Relaxed structures from a DFT study of Sc(cyclo[CCHCHCHCH])CpCl adsorbed on Al/Sc-terminated Al3Sc(111)

They can include metastable forms and reference structures, such as a clean host or a free molecule. Learned potentials proposed many of the starting structures, and made any amorphous part.

A slab (Al84C10ClH9Sc29), relaxed in rev-vdW-DF2 with the first 56 atoms held:
133
Lattice="15.3199 0 0 -7.66 13.2674 0 0 0 25" pbc="T T F"
Sc 0 0 6
Al 7.66 0 6
Al 2.736 0.948 6
Al 10.396 0.948 6
Sc 5.471 1.895 6
Al 13.131 1.895 6
Al 0.547 2.843 6
Al 8.207 2.843 6
Al 3.283 3.791 6
Sc 10.943 3.791 6
Al -1.641 4.738 6
Al 6.019 4.738 6
Sc 1.094 5.686 6
Al 8.754 5.686 6
Al -3.83 6.634 6
Al 3.83 6.634 6
Al -1.094 7.581 6
Sc 6.566 7.581 6
Al 1.641 8.529 6
Al 9.301 8.529 6
Sc -3.283 9.477 6
Al 4.377 9.477 6
Al -0.547 10.424 6
Al 7.113 10.424 6
Al -5.471 11.372 6
Sc 2.189 11.372 6
Al -2.736 12.32 6
Al 4.924 12.32 6
Al 6.019 0.316 8.364
Al 13.678 0.316 8.364
Al 1.094 1.264 8.364
Sc 8.754 1.264 8.364
Al 3.83 2.211 8.364
Al 11.49 2.211 8.364
Sc -1.094 3.159 8.364
Al 6.566 3.159 8.364
Al 1.641 4.107 8.364
Al 9.301 4.107 8.364
Sc 4.377 5.054 8.364
Al 12.037 5.054 8.364
Al -0.547 6.002 8.364
Al 7.113 6.002 8.364
Al 2.189 6.95 8.364
Sc 9.848 6.95 8.364
Al -2.736 7.897 8.364
Al 4.924 7.897 8.364
Sc 0 8.845 8.364
Al 7.66 8.845 8.364
Al -4.924 9.793 8.364
Al 2.736 9.793 8.364
Al -2.189 10.74 8.364
Sc 5.471 10.74 8.364
Al 0.547 11.688 8.364
Al 8.207 11.688 8.364
Sc -4.377 12.636 8.364
Al 3.283 12.636 8.364
Sc 12.053 0.647 10.711
Al 7.132 1.589 10.74
Sc 2.2 2.519 10.726
Sc 7.654 4.42 10.728
Sc -2.205 6.308 10.69
Al 0.548 7.221 10.716
Sc 3.3 8.224 10.705
Al -1.64 9.151 10.729
Sc 8.759 10.115 10.728
Al 4.36 0.6 10.782
Al -0.544 1.623 10.785
Al 9.826 2.502 10.778
Al 4.905 3.516 10.778
Al 12.626 3.471 10.775
Al 0.003 4.406 10.825
Al 2.746 5.362 10.833
Al 10.373 5.391 10.767
Al 5.449 6.29 10.784
Al 8.241 7.26 10.779
Al -4.409 8.197 10.777
Al 6.031 9.195 10.756
Al 1.087 10.112 10.81
Al -3.831 11.071 10.798
Al 3.841 11.081 10.803
Sc -1.08 11.995 10.765
Al 6.546 11.98 10.79
Al -5.974 12.946 10.787
Al 1.665 12.953 10.798
Al 1.603 8.472 12.925
Al -1.149 7.589 12.978
Sc 0.017 0.014 13.073
Al 7.671 0.143 13.087
Sc 5.467 1.916 13.054
Sc 10.941 3.8 13.058
Sc 6.581 7.593 13.066
Sc -3.276 9.452 13.133
Al 4.496 9.512 13.127
Al 10.413 1.012 13.191
Al -1.683 4.704 13.205
Al 3.872 6.639 13.218
Al 11.442 6.609 13.213
Al -0.597 10.35 13.231
Al 4.975 12.33 13.217
Al 2.75 0.933 13.276
Al 13.156 1.918 13.269
Al 8.217 2.847 13.273
Al 0.538 2.855 13.277
Al 3.295 3.818 13.284
Al 5.997 4.752 13.271
Al 8.755 5.707 13.272
Al 9.31 8.511 13.274
Al 7.126 10.447 13.275
Al -5.451 11.391 13.284
Al -2.747 12.329 13.261
Sc 1.055 5.753 13.364
Sc 2.17 11.383 13.354
C 0.623 10.454 15.021
H 2.231 8.847 15.332
C 1.953 9.907 15.303
C 0.74 11.851 15.371
H -0.105 12.541 15.442
Sc -0.549 8.525 15.539
H -3.738 9.3 15.533
C 2.8 10.939 15.791
C 2.059 12.142 15.81
Cl 0.824 6.406 15.861
H 3.824 10.812 16.137
C -2.868 9.1 16.176
H 2.417 13.108 16.159
H -3.022 6.887 16.509
H -2.042 11.143 16.552
C -2.557 7.838 16.763
C -2.039 10.08 16.784
C -1.539 8.044 17.724
C -1.208 9.427 17.727
H -1.069 7.272 18.329
H -0.444 9.902 18.34

A slab (Al84C10ClH9Sc29), relaxed in rev-vdW-DF2 with the first 56 atoms held:
133
Lattice="15.3199 0 0 -7.66 13.2674 0 0 0 25" pbc="T T F"
Sc 0 0 6
Al 7.66 0 6
Al 2.736 0.948 6
Al 10.396 0.948 6
Sc 5.471 1.895 6
Al 13.131 1.895 6
Al 0.547 2.843 6
Al 8.207 2.843 6
Al 3.283 3.791 6
Sc 10.943 3.791 6
Al -1.641 4.738 6
Al 6.019 4.738 6
Sc 1.094 5.686 6
Al 8.754 5.686 6
Al -3.83 6.634 6
Al 3.83 6.634 6
Al -1.094 7.581 6
Sc 6.566 7.581 6
Al 1.641 8.529 6
Al 9.301 8.529 6
Sc -3.283 9.477 6
Al 4.377 9.477 6
Al -0.547 10.424 6
Al 7.113 10.424 6
Al -5.471 11.372 6
Sc 2.189 11.372 6
Al -2.736 12.32 6
Al 4.924 12.32 6
Al 6.019 0.316 8.364
Al 13.678 0.316 8.364
Al 1.094 1.264 8.364
Sc 8.754 1.264 8.364
Al 3.83 2.211 8.364
Al 11.49 2.211 8.364
Sc -1.094 3.159 8.364
Al 6.566 3.159 8.364
Al 1.641 4.107 8.364
Al 9.301 4.107 8.364
Sc 4.377 5.054 8.364
Al 12.037 5.054 8.364
Al -0.547 6.002 8.364
Al 7.113 6.002 8.364
Al 2.189 6.95 8.364
Sc 9.848 6.95 8.364
Al -2.736 7.897 8.364
Al 4.924 7.897 8.364
Sc 0 8.845 8.364
Al 7.66 8.845 8.364
Al -4.924 9.793 8.364
Al 2.736 9.793 8.364
Al -2.189 10.74 8.364
Sc 5.471 10.74 8.364
Al 0.547 11.688 8.364
Al 8.207 11.688 8.364
Sc -4.377 12.636 8.364
Al 3.283 12.636 8.364
Sc 12.053 0.647 10.711
Al 7.131 1.589 10.74
Sc 2.2 2.519 10.726
Sc 7.654 4.42 10.728
Sc -2.206 6.308 10.69
Al 0.548 7.222 10.716
Sc 3.3 8.223 10.705
Al -1.639 9.151 10.729
Sc 8.759 10.115 10.729
Al 4.361 0.6 10.782
Al -0.544 1.623 10.785
Al 9.826 2.503 10.779
Al 4.905 3.516 10.778
Al 12.626 3.471 10.775
Al 0.003 4.406 10.825
Al 2.746 5.361 10.832
Al 10.373 5.391 10.767
Al 5.449 6.29 10.783
Al 8.242 7.26 10.78
Al -4.409 8.197 10.777
Al 6.031 9.196 10.757
Al 1.088 10.112 10.811
Al -3.831 11.071 10.797
Al 3.841 11.081 10.804
Sc -1.08 11.995 10.765
Al 6.546 11.981 10.791
Al -5.974 12.946 10.787
Al 1.665 12.952 10.799
Al 1.603 8.472 12.923
Al -1.15 7.586 12.98
Sc 0.017 0.014 13.074
Al 7.67 0.143 13.087
Sc 5.467 1.916 13.054
Sc 10.942 3.801 13.057
Sc 6.581 7.593 13.066
Sc -3.276 9.452 13.131
Al 4.494 9.512 13.129
Al 10.413 1.013 13.191
Al -1.682 4.706 13.207
Al 3.874 6.638 13.216
Al 11.441 6.61 13.211
Al -0.596 10.347 13.232
Al 4.975 12.329 13.218
Al 2.751 0.933 13.276
Al 13.156 1.918 13.269
Al 8.218 2.847 13.272
Al 0.538 2.855 13.277
Al 3.296 3.817 13.284
Al 5.998 4.752 13.271
Al 8.755 5.707 13.272
Al 9.311 8.511 13.275
Al 7.126 10.448 13.274
Al -5.451 11.391 13.284
Al -2.746 12.328 13.262
Sc 1.057 5.752 13.363
Sc 2.169 11.385 13.357
C 0.623 10.456 15.023
H 2.239 8.857 15.339
C 1.954 9.916 15.311
C 0.732 11.854 15.369
H -0.117 12.539 15.435
Sc -0.534 8.517 15.539
H -3.716 9.306 15.54
C 2.794 10.953 15.8
C 2.048 12.152 15.812
Cl 0.849 6.403 15.86
H 3.818 10.831 16.147
C -2.85 9.093 16.184
H 2.401 13.121 16.158
H -3.014 6.876 16.485
H -2.014 11.126 16.588
C -2.545 7.822 16.752
C -2.016 10.06 16.804
C -1.525 8.01 17.716
C -1.188 9.39 17.738
H -1.058 7.227 18.31
H -0.422 9.854 18.357

A slab (Al84C10ClH9Sc29), relaxed in rev-vdW-DF2 with the first 56 atoms held:
133
Lattice="15.3199 0 0 -7.66 13.2674 0 0 0 25" pbc="T T F"
Sc 0 0 6
Al 7.66 0 6
Al 2.736 0.948 6
Al 10.396 0.948 6
Sc 5.471 1.895 6
Al 13.131 1.895 6
Al 0.547 2.843 6
Al 8.207 2.843 6
Al 3.283 3.791 6
Sc 10.943 3.791 6
Al -1.641 4.738 6
Al 6.019 4.738 6
Sc 1.094 5.686 6
Al 8.754 5.686 6
Al -3.83 6.634 6
Al 3.83 6.634 6
Al -1.094 7.581 6
Sc 6.566 7.581 6
Al 1.641 8.529 6
Al 9.301 8.529 6
Sc -3.283 9.477 6
Al 4.377 9.477 6
Al -0.547 10.424 6
Al 7.113 10.424 6
Al -5.471 11.372 6
Sc 2.189 11.372 6
Al -2.736 12.32 6
Al 4.924 12.32 6
Al 6.019 0.316 8.364
Al 13.678 0.316 8.364
Al 1.094 1.264 8.364
Sc 8.754 1.264 8.364
Al 3.83 2.211 8.364
Al 11.49 2.211 8.364
Sc -1.094 3.159 8.364
Al 6.566 3.159 8.364
Al 1.641 4.107 8.364
Al 9.301 4.107 8.364
Sc 4.377 5.054 8.364
Al 12.037 5.054 8.364
Al -0.547 6.002 8.364
Al 7.113 6.002 8.364
Al 2.189 6.95 8.364
Sc 9.848 6.95 8.364
Al -2.736 7.897 8.364
Al 4.924 7.897 8.364
Sc 0 8.845 8.364
Al 7.66 8.845 8.364
Al -4.924 9.793 8.364
Al 2.736 9.793 8.364
Al -2.189 10.74 8.364
Sc 5.471 10.74 8.364
Al 0.547 11.688 8.364
Al 8.207 11.688 8.364
Sc -4.377 12.636 8.364
Al 3.283 12.636 8.364
Sc 12.052 0.626 10.712
Sc 2.202 2.535 10.707
Al 12.566 3.511 10.748
Sc 7.653 4.427 10.716
Sc -2.177 6.332 10.719
Sc 3.289 8.218 10.732
Al 6.01 9.163 10.743
Sc 8.762 10.099 10.718
Sc -1.108 12.002 10.713
Al 4.344 0.599 10.783
Al -0.508 1.559 10.772
Al 7.154 1.574 10.784
Al 9.839 2.539 10.792
Al 4.915 3.505 10.768
Al -0.026 4.399 10.776
Al 2.773 5.374 10.775
Al 10.396 5.373 10.838
Al 5.451 6.292 10.769
Al 8.255 7.246 10.784
Al 0.547 7.306 10.777
Al -4.396 8.175 10.787
Al -1.604 9.159 10.781
Al 1.074 10.098 10.8
Al 3.837 11.04 10.767
Al -3.837 11.079 10.771
Al 6.56 11.99 10.846
Al 1.625 12.947 10.751
Al -6.015 12.952 10.812
Al 13.21 2.024 12.935
Al 10.262 0.909 12.993
Sc 5.453 1.899 13.061
Al 0.58 2.916 13.146
Sc 1.11 5.706 13.063
Sc 6.566 7.557 13.052
Sc -3.273 9.466 13.069
Al 7.075 10.325 13.078
Sc 2.174 11.397 13.149
Al 7.605 0.016 13.239
Al 2.771 0.933 13.215
Al 8.148 2.82 13.232
Al -1.595 4.745 13.215
Al 4.399 9.504 13.235
Al -5.384 11.375 13.177
Al 4.85 12.302 13.247
Al 3.3 3.816 13.271
Al 5.994 4.743 13.267
Al 8.767 5.69 13.273
Al 3.836 6.628 13.268
Al 11.48 6.627 13.265
Al -1.073 7.606 13.264
Al 1.628 8.54 13.28
Al 9.307 8.504 13.277
Al -0.551 10.416 13.271
Al -2.751 12.319 13.269
Sc 10.96 3.699 13.359
Sc 7.638 13.256 13.378
C 5.845 13.015 15.043
C 14.187 1.008 15.329
H 13.73 2.001 15.372
C 6.817 12.005 15.407
Sc 11.364 0.494 15.54
H 6.601 10.937 15.474
H 1.765 11.119 15.524
C 0.183 0.748 15.802
Cl 11.174 3.012 15.846
C 8.021 12.612 15.837
H 0.897 1.494 16.145
C 2.282 11.847 16.167
H -6.411 12.09 16.188
H 8.388 0.176 16.433
H 4.22 10.827 16.615
C 1.689 13.021 16.72
C 3.529 11.642 16.816
C 10.233 0.27 17.696
C 3.716 12.693 17.746
H 10.08 1.175 18.28
H 4.59 12.834 18.381

A slab (Al84C10ClH9Sc29), relaxed in rev-vdW-DF2 with the first 56 atoms held:
133
Lattice="15.3199 0 0 -7.66 13.2674 0 0 0 25" pbc="T T F"
Sc 0 0 6
Al 7.66 0 6
Al 2.736 0.948 6
Al 10.396 0.948 6
Sc 5.471 1.895 6
Al 13.131 1.895 6
Al 0.547 2.843 6
Al 8.207 2.843 6
Al 3.283 3.791 6
Sc 10.943 3.791 6
Al -1.641 4.738 6
Al 6.019 4.738 6
Sc 1.094 5.686 6
Al 8.754 5.686 6
Al -3.83 6.634 6
Al 3.83 6.634 6
Al -1.094 7.581 6
Sc 6.566 7.581 6
Al 1.641 8.529 6
Al 9.301 8.529 6
Sc -3.283 9.477 6
Al 4.377 9.477 6
Al -0.547 10.424 6
Al 7.113 10.424 6
Al -5.471 11.372 6
Sc 2.189 11.372 6
Al -2.736 12.32 6
Al 4.924 12.32 6
Al 6.019 0.316 8.364
Al 13.678 0.316 8.364
Al 1.094 1.264 8.364
Sc 8.754 1.264 8.364
Al 3.83 2.211 8.364
Al 11.49 2.211 8.364
Sc -1.094 3.159 8.364
Al 6.566 3.159 8.364
Al 1.641 4.107 8.364
Al 9.301 4.107 8.364
Sc 4.377 5.054 8.364
Al 12.037 5.054 8.364
Al -0.547 6.002 8.364
Al 7.113 6.002 8.364
Al 2.189 6.95 8.364
Sc 9.848 6.95 8.364
Al -2.736 7.897 8.364
Al 4.924 7.897 8.364
Sc 0 8.845 8.364
Al 7.66 8.845 8.364
Al -4.924 9.793 8.364
Al 2.736 9.793 8.364
Al -2.189 10.74 8.364
Sc 5.471 10.74 8.364
Al 0.547 11.688 8.364
Al 8.207 11.688 8.364
Sc -4.377 12.636 8.364
Al 3.283 12.636 8.364
Al 7.125 1.575 10.749
Sc 2.183 2.533 10.727
Sc 7.659 4.418 10.746
Sc -2.179 6.327 10.72
Sc 3.289 8.213 10.722
Sc 8.761 10.105 10.72
Sc -1.117 11.995 10.688
Al 6.568 11.98 10.744
Al 4.338 0.613 10.772
Sc 12.026 0.632 10.767
Al -0.55 1.61 10.758
Al 9.831 2.546 10.766
Al 4.907 3.505 10.763
Al 12.592 3.488 10.791
Al -0.026 4.397 10.786
Al 2.768 5.368 10.78
Al 10.401 5.394 10.802
Al 5.451 6.298 10.777
Al 0.545 7.312 10.782
Al 8.246 7.259 10.782
Al -4.395 8.188 10.78
Al -1.603 9.156 10.775
Al 6.009 9.202 10.789
Al 1.096 10.112 10.805
Al 3.843 11.044 10.788
Al -3.846 11.081 10.773
Al -5.984 12.947 10.768
Al 1.619 12.97 10.801
Sc -7.633 13.263 13.05
Al 7.539 0.046 13.068
Al 10.303 0.957 13.123
Sc 5.444 1.917 13.051
Al 13.222 1.921 13.115
Sc 1.105 5.702 13.067
Sc 6.567 7.585 13.071
Sc -3.277 9.483 13.063
Al 5.045 12.222 13.12
Al 8.196 2.81 13.193
Al -1.595 4.741 13.218
Al 5.982 4.757 13.239
Al 8.756 5.752 13.209
Al -3.837 6.667 13.233
Al -0.551 10.396 13.189
Sc 2.207 11.43 13.216
Al 2.744 0.934 13.263
Al 0.54 2.86 13.28
Al 3.287 3.819 13.272
Sc 10.94 3.785 13.27
Al 3.833 6.627 13.263
Al -1.068 7.607 13.261
Al 1.631 8.544 13.274
Al 9.319 8.518 13.264
Al 4.393 9.484 13.273
Al 7.132 10.413 13.278
Al -5.452 11.389 13.265
Al -2.767 12.332 13.261
C 2.699 13.15 14.898
H 0.715 12.126 15.374
H 12.257 0.873 15.587
C 1.646 12.582 15.727
C 11.334 0.357 15.845
H 6.034 2.263 15.835
Cl 11.049 3.547 15.764
Sc 9.234 1.748 16.023
H 7.565 4.483 16.038
C 6.859 2.413 16.532
C 7.647 3.588 16.652
C 1.987 12.716 17.087
C 10.886 0.132 17.16
C 7.276 1.492 17.52
H 6.856 0.503 17.685
C 8.537 3.4 17.739
H 1.393 12.371 17.93
H 11.412 0.416 18.07
H 9.277 4.117 18.084
C 8.318 2.106 18.272
H 8.841 1.667 19.118
